Relaxed crystal structures

Li3Co2TaO6 (Fddd), relaxed in r2SCAN+U:
{"group": "Fddd", "origin": 1, "cell": {"a": 5.83, "b": 8.737, "c": 17.554}, "sites": [["Ta", "8a", 0, 0, 0], ["Li", "8b", 0, 0, 0.5], ["Li", "16g", 0, 0, 0.168], ["Co", "16g", 0, 0, 0.3367], ["O", "16f", 0, 0.2288, 0], ["O", "32h", 0.242, -0.0046, 0.0801]]}

Mg4Co2TiO8 (I4/mmm), relaxed in r2SCAN+U:
{"group": "I4/mmm", "cell": {"a": 5.982, "c": 8.457}, "sites": [["Ti", "2a", 0, 0, 0], ["Co", "4c", 0, 0.5, 0], ["Mg", "8f", 0.25, 0.25, 0.25], ["O", "4d", 0, 0.5, 0.25], ["O", "4e", 0, 0, 0.2311], ["O", "8h", 0.2317, 0.2317, 0]]}

Mg4Co2GeO8 (I4/mmm), relaxed in r2SCAN+U:
{"group": "I4/mmm", "cell": {"a": 5.98, "c": 8.386}, "sites": [["Ge", "2a", 0, 0, 0], ["Co", "4c", 0, 0.5, 0], ["Mg", "8f", 0.25, 0.25, 0.25], ["O", "4d", 0, 0.5, 0.25], ["O", "4e", 0, 0, 0.2287], ["O", "8h", 0.2244, 0.2244, 0]]}

Mg4Co2GeO8 (I4/mmm), relaxed in HSE06:
{"group": "I4/mmm", "cell": {"a": 5.967, "c": 8.368}, "sites": [["Ge", "2a", 0, 0, 0], ["Co", "4c", 0, 0.5, 0], ["Mg", "8f", 0.25, 0.25, 0.25], ["O", "4d", 0, 0.5, 0.25], ["O", "4e", 0, 0, 0.2279], ["O", "8h", 0.2244, 0.2244, 0]]}

Mg4Co2PtO8 (I4/mmm), relaxed in r2SCAN+U:
{"group": "I4/mmm", "cell": {"a": 6.014, "c": 8.465}, "sites": [["Pt", "2a", 0, 0, 0], ["Co", "4c", 0, 0.5, 0], ["Mg", "8f", 0.25, 0.25, 0.25], ["O", "4d", 0, 0.5, 0.25], ["O", "4e", 0, 0, 0.2393], ["O", "8h", 0.2372, 0.2372, 0]]}

Mg2Co4GeO8 (I4/mmm), relaxed in r2SCAN+U:
{"group": "I4/mmm", "cell": {"a": 5.962, "c": 8.5}, "sites": [["Ge", "2a", 0, 0, 0], ["Mg", "4c", 0, 0.5, 0], ["Co", "8f", 0.25, 0.25, 0.25], ["O", "4d", 0, 0.5, 0.25], ["O", "4e", 0, 0, 0.2224], ["O", "8h", 0.226, 0.226, 0]]}

Mg4Co2SiO8 (I4/mmm), relaxed in r2SCAN+U:
{"group": "I4/mmm", "cell": {"a": 5.93, "c": 8.303}, "sites": [["Si", "2a", 0, 0, 0], ["Co", "4c", 0, 0.5, 0], ["Mg", "8f", 0.25, 0.25, 0.25], ["O", "4d", 0, 0.5, 0.25], ["O", "4e", 0, 0, 0.2205], ["O", "8h", 0.2149, 0.2149, 0]]}

Mg4Co2GeO8 (P4/nmm), relaxed in r2SCAN+U:
{"group": "P4/nmm", "origin": 2, "cell": {"a": 5.951, "c": 8.456}, "sites": [["Ge", "2c", 0.25, 0.25, 0.2538], ["Co", "4d", 0, 0, 0], ["Mg", "4e", 0, 0, 0.5], ["Mg", "4f", 0.75, 0.25, 0.2501], ["O", "2a", 0.75, 0.25, 0], ["O", "2b", 0.75, 0.25, 0.5], ["O", "2c", 0.25, 0.25, 0.0302], ["O", "2c", 0.25, 0.25, 0.4786], ["O", "8j", 0.0233, 0.0233, 0.2528]]}

Mg4Co2GeO8 (P3m1), relaxed in r2SCAN+U:
{"group": "P3m1", "cell": {"a": 5.961, "c": 14.416}, "sites": [["Mg", "1a", 0, 0, 0], ["Ge", "1b", "1/3", "2/3", 0.0472], ["Ge", "1c", "2/3", "1/3", 0.9553], ["Mg", "3d", 0.8294, 0.1706, 0.1607], ["Ge", "1c", "2/3", "1/3", 0.3348], ["Co", "3d", 0.1692, 0.8308, 0.3283], ["Mg", "1a", 0, 0, 0.5094], ["Co", "3d", 0.4998, 0.5002, 0.5077], ["Mg", "1b", "1/3", "2/3", 0.6709], ["Mg", "3d", 0.8286, 0.1714, 0.6829], ["Mg", "3d", 0.1725, 0.8275, 0.8387], ["O", "1c", "2/3", "1/3", 0.0813], ["O", "3d", 0.1695, 0.8305, 0.0887], ["O", "1a", 0, 0, 0.2457], ["O", "3d", 0.5199, 0.4801, 0.2583], ["O", "1b", "1/3", "2/3", 0.4147], ["O", "3d", 0.8217, 0.1783, 0.412], ["O", "1c", "2/3", "1/3", 0.5895], ["O", "3d", 0.1633, 0.8367, 0.5853], ["O", "1a", 0, 0, 0.7595], ["O", "3d", 0.4909, 0.5091, 0.7515], ["O", "1b", "1/3", "2/3", 0.9255], ["O", "3d", 0.8326, 0.1674, 0.9219]]}
